Relaxed point defects in MoIr2 (Immm)

Each is one defect in a periodic cell, named by the atoms that it adds and removes. Nearby atoms may have rearranged, and its site needn't be the most stable one. Unless it was free, the lattice is the bulk crystal's, which may come from another functional.

One Mo vacancy (Ir32Mo15), relaxed in r2SCAN:
47
Lattice="-5.4419 7.7756 0 -5.4419 -7.7756 0 5.4419 0 8.271" pbc="T T T"
Mo -5.442 -3.868 0
Mo -2.721 -3.888 0
Mo -8.311 0 0
Mo -5.442 0 0
Mo -2.573 0 0
Mo -5.442 3.868 0
Mo -2.721 3.888 0
Ir -4.08 -5.827 1.371
Ir -6.799 -1.922 1.372
Ir -4.085 -1.922 1.372
Ir -1.362 -1.948 1.371
Ir -6.799 1.922 1.372
Ir -4.085 1.922 1.372
Ir -1.362 1.948 1.371
Ir -4.08 5.827 1.371
Ir -2.721 -3.888 2.726
Ir -2.721 3.888 2.726
Ir -5.442 -3.881 2.769
Ir -8.194 0 2.753
Ir -5.442 0 2.787
Ir -2.69 0 2.753
Ir 0 0 2.766
Ir -5.442 3.881 2.769
Mo -4.083 -5.831 4.126
Mo -1.359 -5.831 4.145
Mo -4.083 -1.944 4.145
Mo -1.359 -1.944 4.126
Mo -4.083 1.944 4.145
Mo -1.359 1.944 4.126
Mo -4.083 5.831 4.126
Mo -1.359 5.831 4.145
Ir -2.721 -3.888 5.545
Ir 0 -3.881 5.502
Ir -5.442 0 5.505
Ir -2.752 0 5.518
Ir 0 0 5.484
Ir 2.752 0 5.518
Ir -2.721 3.888 5.545
Ir 0 3.881 5.502
Ir -1.362 -5.827 6.9
Ir -4.08 -1.948 6.9
Ir -1.357 -1.922 6.899
Ir 1.357 -1.922 6.899
Ir -4.08 1.948 6.9
Ir -1.357 1.922 6.899
Ir 1.357 1.922 6.899
Ir -1.362 5.827 6.9

One Ir vacancy (Ir31Mo16), relaxed in r2SCAN:
47
Lattice="-5.4419 7.7756 0 -5.4419 -7.7756 0 5.4419 0 8.271" pbc="T T T"
Mo -2.721 -3.888 0.034
Mo -8.187 0 0.034
Mo -2.697 0 0.034
Mo -2.721 3.888 0.034
Ir -4.089 -5.852 1.394
Ir -6.801 -1.95 1.377
Ir -4.082 -1.95 1.377
Ir -1.353 -1.923 1.394
Ir -1.353 1.923 1.394
Ir -6.801 1.95 1.377
Ir -4.082 1.95 1.377
Ir -4.089 5.852 1.394
Ir -8.142 0 2.745
Ir -2.742 0 2.745
Ir -5.442 -3.909 2.753
Ir -2.721 -3.888 2.765
Ir -5.442 0 2.774
Ir -5.442 3.909 2.753
Ir -2.721 3.888 2.765
Mo -4.062 -5.848 4.122
Mo -6.794 -1.943 4.137
Mo -4.089 -1.943 4.137
Mo -1.379 -1.928 4.122
Mo -6.794 1.943 4.137
Mo -4.089 1.943 4.137
Mo -1.379 1.928 4.122
Mo -4.062 5.848 4.122
Ir -2.721 -3.888 5.477
Ir 0 -3.879 5.505
Ir -2.706 0 5.491
Ir 0 0 5.456
Ir 2.706 0 5.491
Ir -2.721 3.888 5.477
Ir 0 3.879 5.505
Ir -5.442 0 5.556
Ir -1.357 -5.825 6.895
Ir -4.085 -1.951 6.895
Ir -1.354 -1.949 6.902
Ir 1.354 -1.949 6.902
Ir -1.354 1.949 6.902
Ir 1.354 1.949 6.902
Ir -4.085 1.951 6.895
Ir -1.357 5.825 6.895
Mo 0 0 8.242
Mo 0 -3.888 8.268
Mo -5.442 0 8.255
Mo 0 3.888 8.268
